Relaxed structures from a DFT study of RhCl adsorbed on Si-terminated MnP-type RhSi(011) (axes b < a < c)

They can include metastable forms and reference structures, such as a clean host or a free molecule. Learned potentials proposed many of the starting structures, and made any amorphous part.

A slab (ClRh49Si48), relaxed in rev-vdW-DF2 with the first 48 atoms held:
98
Lattice="13.2151 0 0 -5.5688 11.9845 0 0 0 25" pbc="T T F"
Si 12.645 1.027 6
Si 5.431 1.414 6
Si 7.949 4.023 6
Si 0.735 4.41 6
Si 3.253 7.019 6
Si 9.255 7.406 6
Si -1.443 10.016 6
Si 4.559 10.403 6
Rh 10.353 0.718 6.726
Rh 1.421 2.201 6.726
Rh 5.657 3.714 6.726
Rh 9.94 5.197 6.726
Rh 0.961 6.71 6.726
Rh 5.244 8.194 6.726
Rh -3.735 9.707 6.726
Rh 0.548 11.19 6.726
Rh 3.475 0.243 6.992
Rh 7.711 1.756 6.992
Rh -1.221 3.239 6.992
Rh 3.015 4.752 6.992
Rh 7.298 6.235 6.992
Rh -1.681 7.748 6.992
Rh 2.602 9.231 6.992
Rh 6.838 10.744 6.992
Si 3.701 2.543 7.718
Si 9.702 2.93 7.718
Si -0.995 5.539 7.718
Si 5.006 5.926 7.718
Si 7.524 8.535 7.718
Si 0.31 8.922 7.718
Si 2.828 11.531 7.718
Si -4.386 11.918 7.718
Si 0.161 2.173 8.795
Si 6.162 2.559 8.795
Si 8.68 5.169 8.795
Si 1.466 5.556 8.795
Si 3.984 8.165 8.795
Si -3.23 8.552 8.795
Si -0.712 11.161 8.795
Si 5.289 11.548 8.795
Rh 6.848 0.35 9.521
Rh 11.084 1.863 9.521
Rh 2.152 3.346 9.521
Rh 6.388 4.859 9.521
Rh -2.544 6.343 9.521
Rh 1.692 7.856 9.521
Rh 5.975 9.339 9.521
Rh -3.004 10.852 9.521
Rh 8.434 2.909 9.723
Rh -0.472 4.392 9.72
Rh 3.745 5.917 9.73
Rh 8.047 7.389 9.741
Rh -0.95 8.911 9.738
Rh 3.35 10.381 9.727
Rh 7.565 11.913 9.734
Rh 4.232 1.418 9.752
Si 9.136 0.707 10.494
Si 1.923 1.089 10.471
Si 4.417 3.726 10.511
Si 10.446 4.075 10.478
Si -0.271 6.696 10.487
Si 5.751 7.077 10.489
Si 8.246 9.702 10.483
Si 1.06 10.066 10.48
Si 5.616 0.423 11.635
Si 7.014 3.771 11.564
Si 11.658 0.824 11.712
Si 0.92 3.468 11.665
Si 9.45 6.457 11.66
Si 2.301 6.781 11.655
Si 4.747 9.464 11.668
Si -2.38 9.775 11.662
Rh 3.301 0.158 12.243
Rh -1.385 3.179 12.224
Rh 7.149 6.148 12.238
Rh 7.697 1.555 12.274
Rh 3.036 4.578 12.291
Rh -1.683 7.566 12.271
Rh 2.441 9.157 12.256
Rh 6.836 10.573 12.262
Rh 0.71 1.175 12.487
Rh 5.034 2.554 12.472
Rh 9.244 4.162 12.534
Rh 0.319 5.636 12.507
Rh 4.521 7.165 12.491
Rh 8.842 8.637 12.5
Rh -0.153 10.156 12.502
Rh 4.141 11.631 12.488
Si 2.72 2.34 13.047
Si 6.536 8.319 13.043
Si -4.157 10.944 13.04
Si -1.991 5.324 13.08
Si 0.547 7.938 13.056
Si 1.85 11.325 13.071
Si 9.927 1.967 13.303
Si 5.104 5.05 13.331
Rh 6.869 3.828 13.905
Cl 10.224 1.753 15.373

A slab (ClRh49Si48), relaxed in rev-vdW-DF2 with the first 48 atoms held:
98
Lattice="13.2151 0 0 -5.5688 11.9845 0 0 0 25" pbc="T T F"
Si 12.645 1.027 6
Si 5.431 1.414 6
Si 7.949 4.023 6
Si 0.735 4.41 6
Si 3.253 7.019 6
Si 9.255 7.406 6
Si -1.443 10.016 6
Si 4.559 10.403 6
Rh 10.353 0.718 6.726
Rh 1.421 2.201 6.726
Rh 5.657 3.714 6.726
Rh 9.94 5.197 6.726
Rh 0.961 6.71 6.726
Rh 5.244 8.194 6.726
Rh -3.735 9.707 6.726
Rh 0.548 11.19 6.726
Rh 3.475 0.243 6.992
Rh 7.711 1.756 6.992
Rh -1.221 3.239 6.992
Rh 3.015 4.752 6.992
Rh 7.298 6.235 6.992
Rh -1.681 7.748 6.992
Rh 2.602 9.231 6.992
Rh 6.838 10.744 6.992
Si 3.701 2.543 7.718
Si 9.702 2.93 7.718
Si -0.995 5.539 7.718
Si 5.006 5.926 7.718
Si 7.524 8.535 7.718
Si 0.31 8.922 7.718
Si 2.828 11.531 7.718
Si -4.386 11.918 7.718
Si 0.161 2.173 8.795
Si 6.162 2.559 8.795
Si 8.68 5.169 8.795
Si 1.466 5.556 8.795
Si 3.984 8.165 8.795
Si -3.23 8.552 8.795
Si -0.712 11.161 8.795
Si 5.289 11.548 8.795
Rh 6.848 0.35 9.521
Rh 11.084 1.863 9.521
Rh 2.152 3.346 9.521
Rh 6.388 4.859 9.521
Rh -2.544 6.343 9.521
Rh 1.692 7.856 9.521
Rh 5.975 9.339 9.521
Rh -3.004 10.852 9.521
Rh 4.232 1.414 9.746
Rh 8.431 2.909 9.738
Rh -0.477 4.395 9.739
Rh 3.747 5.918 9.726
Rh 8.045 7.388 9.736
Rh -0.95 8.913 9.736
Rh 3.351 10.385 9.732
Rh 7.568 11.905 9.736
Si 9.123 0.703 10.502
Si 1.928 1.087 10.477
Si 4.423 3.723 10.502
Si 10.427 4.081 10.509
Si -0.27 6.702 10.483
Si 5.752 7.078 10.495
Si 8.251 9.696 10.491
Si 1.061 10.069 10.481
Si 5.626 0.437 11.636
Si 7.021 3.784 11.578
Si 9.463 6.484 11.648
Si 2.313 6.796 11.644
Si 11.71 0.796 11.661
Si 0.918 3.464 11.658
Si 4.76 9.471 11.669
Si -2.376 9.792 11.663
Rh 7.165 6.168 12.233
Rh 3.313 0.172 12.256
Rh 7.703 1.573 12.324
Rh -1.38 3.173 12.264
Rh 3.019 4.579 12.265
Rh -1.663 7.588 12.276
Rh 2.456 9.172 12.262
Rh 6.845 10.57 12.28
Rh 0.72 1.177 12.499
Rh 5.034 2.574 12.468
Rh 0.335 5.645 12.503
Rh 4.525 7.167 12.498
Rh 8.854 8.649 12.514
Rh -0.145 10.163 12.506
Rh 4.15 11.643 12.527
Rh 9.287 4.212 12.609
Si 9.964 1.96 13.071
Si 2.722 2.352 13.051
Si -1.94 5.367 13.066
Si 0.567 7.951 13.052
Si 6.541 8.321 13.06
Si -4.141 10.95 13.05
Si 1.845 11.33 13.077
Si 5.063 5.037 13.317
Rh 6.86 3.91 13.917
Cl 8.464 4.737 15.323

A slab (ClRh49Si48), relaxed in rev-vdW-DF2 with the first 48 atoms held:
98
Lattice="13.2151 0 0 -5.5688 11.9845 0 0 0 25" pbc="T T F"
Si 12.645 1.027 6
Si 5.431 1.414 6
Si 7.949 4.023 6
Si 0.735 4.41 6
Si 3.253 7.019 6
Si 9.255 7.406 6
Si -1.443 10.016 6
Si 4.559 10.403 6
Rh 10.353 0.718 6.726
Rh 1.421 2.201 6.726
Rh 5.657 3.714 6.726
Rh 9.94 5.197 6.726
Rh 0.961 6.71 6.726
Rh 5.244 8.194 6.726
Rh -3.735 9.707 6.726
Rh 0.548 11.19 6.726
Rh 3.475 0.243 6.992
Rh 7.711 1.756 6.992
Rh -1.221 3.239 6.992
Rh 3.015 4.752 6.992
Rh 7.298 6.235 6.992
Rh -1.681 7.748 6.992
Rh 2.602 9.231 6.992
Rh 6.838 10.744 6.992
Si 3.701 2.543 7.718
Si 9.702 2.93 7.718
Si -0.995 5.539 7.718
Si 5.006 5.926 7.718
Si 7.524 8.535 7.718
Si 0.31 8.922 7.718
Si 2.828 11.531 7.718
Si -4.386 11.918 7.718
Si 0.161 2.173 8.795
Si 6.162 2.559 8.795
Si 8.68 5.169 8.795
Si 1.466 5.556 8.795
Si 3.984 8.165 8.795
Si -3.23 8.552 8.795
Si -0.712 11.161 8.795
Si 5.289 11.548 8.795
Rh 6.848 0.35 9.521
Rh 11.084 1.863 9.521
Rh 2.152 3.346 9.521
Rh 6.388 4.859 9.521
Rh -2.544 6.343 9.521
Rh 1.692 7.856 9.521
Rh 5.975 9.339 9.521
Rh -3.004 10.852 9.521
Rh 4.224 1.396 9.736
Rh 8.455 2.937 9.747
Rh -0.472 4.394 9.726
Rh 3.746 5.917 9.732
Rh 8.041 7.374 9.739
Rh -0.95 8.911 9.736
Rh 3.348 10.382 9.737
Rh 7.574 11.906 9.739
Si 9.129 0.709 10.478
Si 1.933 1.081 10.483
Si 4.425 3.707 10.482
Si 10.468 4.082 10.501
Si -0.264 6.701 10.496
Si 5.749 7.072 10.502
Si 8.263 9.678 10.51
Si 1.057 10.071 10.492
Si 0.929 3.464 11.644
Si 6.981 3.789 11.636
Si 9.429 6.464 11.579
Si -2.366 9.817 11.647
Si 5.622 0.475 11.664
Si 11.71 0.795 11.659
Si 2.325 6.81 11.669
Si 4.744 9.458 11.662
Rh -1.686 7.599 12.234
Rh 3.323 0.192 12.276
Rh 7.716 1.581 12.257
Rh -1.379 3.17 12.263
Rh 3.024 4.595 12.262
Rh 7.136 6.151 12.324
Rh 2.442 9.165 12.281
Rh 6.846 10.573 12.265
Rh 0.719 1.185 12.502
Rh 5.019 2.654 12.507
Rh 9.168 4.153 12.466
Rh 0.334 5.627 12.498
Rh 4.551 7.173 12.528
Rh -0.147 10.176 12.514
Rh 4.152 11.636 12.5
Rh 8.862 8.7 12.609
Si 9.942 1.963 13.051
Si 2.712 2.368 13.051
Si 5.238 4.95 13.078
Si 0.53 7.941 13.06
Si 6.536 8.364 13.071
Si -4.143 10.99 13.067
Si 1.848 11.347 13.05
Si -1.825 5.215 13.316
Rh 9.61 6.37 13.918
Cl -3.517 8.175 15.32

A slab (ClRh49Si48), relaxed in rev-vdW-DF2 with the first 48 atoms held:
98
Lattice="13.2151 0 0 -5.5688 11.9845 0 0 0 25" pbc="T T F"
Si 12.645 1.027 6
Si 5.431 1.414 6
Si 7.949 4.023 6
Si 0.735 4.41 6
Si 3.253 7.019 6
Si 9.255 7.406 6
Si -1.443 10.016 6
Si 4.559 10.403 6
Rh 10.353 0.718 6.726
Rh 1.421 2.201 6.726
Rh 5.657 3.714 6.726
Rh 9.94 5.197 6.726
Rh 0.961 6.71 6.726
Rh 5.244 8.194 6.726
Rh -3.735 9.707 6.726
Rh 0.548 11.19 6.726
Rh 3.475 0.243 6.992
Rh 7.711 1.756 6.992
Rh -1.221 3.239 6.992
Rh 3.015 4.752 6.992
Rh 7.298 6.235 6.992
Rh -1.681 7.748 6.992
Rh 2.602 9.231 6.992
Rh 6.838 10.744 6.992
Si 3.701 2.543 7.718
Si 9.702 2.93 7.718
Si -0.995 5.539 7.718
Si 5.006 5.926 7.718
Si 7.524 8.535 7.718
Si 0.31 8.922 7.718
Si 2.828 11.531 7.718
Si -4.386 11.918 7.718
Si 0.161 2.173 8.795
Si 6.162 2.559 8.795
Si 8.68 5.169 8.795
Si 1.466 5.556 8.795
Si 3.984 8.165 8.795
Si -3.23 8.552 8.795
Si -0.712 11.161 8.795
Si 5.289 11.548 8.795
Rh 6.848 0.35 9.521
Rh 11.084 1.863 9.521
Rh 2.152 3.346 9.521
Rh 6.388 4.859 9.521
Rh -2.544 6.343 9.521
Rh 1.692 7.856 9.521
Rh 5.975 9.339 9.521
Rh -3.004 10.852 9.521
Rh 4.224 1.395 9.734
Rh 8.444 2.917 9.732
Rh -0.473 4.394 9.739
Rh 8.05 7.392 9.728
Rh -0.951 8.911 9.731
Rh 3.343 10.373 9.718
Rh 7.568 11.907 9.746
Rh 3.763 5.938 9.76
Si 9.132 0.695 10.503
Si 1.935 1.08 10.486
Si 4.438 3.703 10.477
Si 10.447 4.077 10.485
Si -0.279 6.702 10.483
Si 5.782 7.082 10.506
Si 8.248 9.7 10.505
Si 1.042 10.08 10.488
Si 2.267 6.758 11.625
Si 4.745 9.477 11.575
Si 5.623 0.47 11.674
Si 11.707 0.812 11.659
Si 0.917 3.461 11.663
Si 7.011 3.804 11.668
Si 9.441 6.457 11.654
Si -2.369 9.801 11.671
Rh 3.007 4.554 12.245
Rh 2.438 9.149 12.238
Rh 3.319 0.175 12.275
Rh 7.721 1.584 12.26
Rh -1.379 3.175 12.271
Rh 7.138 6.184 12.281
Rh -1.676 7.583 12.266
Rh 6.818 10.586 12.28
Rh 4.445 7.123 12.438
Rh 0.719 1.175 12.499
Rh 5.026 2.653 12.5
Rh 9.235 4.169 12.505
Rh 0.319 5.646 12.511
Rh 8.856 8.625 12.504
Rh -0.142 10.168 12.532
Rh 4.166 11.668 12.598
Si 9.945 1.969 13.085
Si 2.718 2.346 13.053
Si 5.238 4.968 13.062
Si -1.991 5.351 13.055
Si 0.535 7.95 13.071
Si -4.167 10.936 13.051
Si 1.858 11.345 13.078
Si 6.659 8.278 13.273
Rh 4.803 9.31 13.942
Cl 3.53 8.089 15.382

A slab (ClRh49Si48), relaxed in rev-vdW-DF2 with the first 48 atoms held:
98
Lattice="13.2151 0 0 -5.5688 11.9845 0 0 0 25" pbc="T T F"
Si 12.645 1.027 6
Si 5.431 1.414 6
Si 7.949 4.023 6
Si 0.735 4.41 6
Si 3.253 7.019 6
Si 9.255 7.406 6
Si -1.443 10.016 6
Si 4.559 10.403 6
Rh 10.353 0.718 6.726
Rh 1.421 2.201 6.726
Rh 5.657 3.714 6.726
Rh 9.94 5.197 6.726
Rh 0.961 6.71 6.726
Rh 5.244 8.194 6.726
Rh -3.735 9.707 6.726
Rh 0.548 11.19 6.726
Rh 3.475 0.243 6.992
Rh 7.711 1.756 6.992
Rh -1.221 3.239 6.992
Rh 3.015 4.752 6.992
Rh 7.298 6.235 6.992
Rh -1.681 7.748 6.992
Rh 2.602 9.231 6.992
Rh 6.838 10.744 6.992
Si 3.701 2.543 7.718
Si 9.702 2.93 7.718
Si -0.995 5.539 7.718
Si 5.006 5.926 7.718
Si 7.524 8.535 7.718
Si 0.31 8.922 7.718
Si 2.828 11.531 7.718
Si -4.386 11.918 7.718
Si 0.161 2.173 8.795
Si 6.162 2.559 8.795
Si 8.68 5.169 8.795
Si 1.466 5.556 8.795
Si 3.984 8.165 8.795
Si -3.23 8.552 8.795
Si -0.712 11.161 8.795
Si 5.289 11.548 8.795
Rh 6.848 0.35 9.521
Rh 11.084 1.863 9.521
Rh 2.152 3.346 9.521
Rh 6.388 4.859 9.521
Rh -2.544 6.343 9.521
Rh 1.692 7.856 9.521
Rh 5.975 9.339 9.521
Rh -3.004 10.852 9.521
Rh 4.225 1.394 9.736
Rh 8.449 2.927 9.744
Rh -0.47 4.389 9.732
Rh 3.744 5.919 9.731
Rh 8.05 7.388 9.737
Rh -0.954 8.918 9.709
Rh 3.345 10.379 9.743
Rh 7.568 11.911 9.734
Si -0.249 6.707 10.432
Si 9.125 0.708 10.486
Si 1.933 1.079 10.485
Si 4.432 3.705 10.475
Si 10.456 4.077 10.51
Si 5.751 7.076 10.481
Si 8.247 9.7 10.472
Si 1.061 10.056 10.496
Si -2.376 9.793 11.62
Si 5.623 0.462 11.67
Si 11.707 0.796 11.669
Si 0.908 3.445 11.65
Si 7.024 3.792 11.671
Si 9.457 6.418 11.665
Si 2.28 6.795 11.681
Si 4.727 9.447 11.672
Rh -1.701 7.575 12.123
Rh 3.01 4.578 12.239
Rh 3.322 0.166 12.269
Rh 7.717 1.579 12.272
Rh -1.393 3.157 12.277
Rh 7.143 6.161 12.261
Rh 2.425 9.134 12.3
Rh 6.839 10.563 12.257
Rh 0.28 5.62 12.436
Rh 0.724 1.162 12.507
Rh 5.017 2.643 12.495
Rh 9.254 4.183 12.541
Rh 4.534 7.155 12.497
Rh 8.846 8.624 12.476
Rh -0.16 10.135 12.496
Rh 4.141 11.625 12.505
Si 2.716 2.348 13.041
Si 5.242 4.945 13.038
Si 6.539 8.334 13.038
Si -4.144 10.927 13.037
Si 9.943 1.944 13.065
Si 1.835 11.319 13.061
Si -1.951 5.321 13.237
Si 0.538 7.897 13.215
Rh -1.055 6.945 14.613
Cl -1.964 7.819 16.441
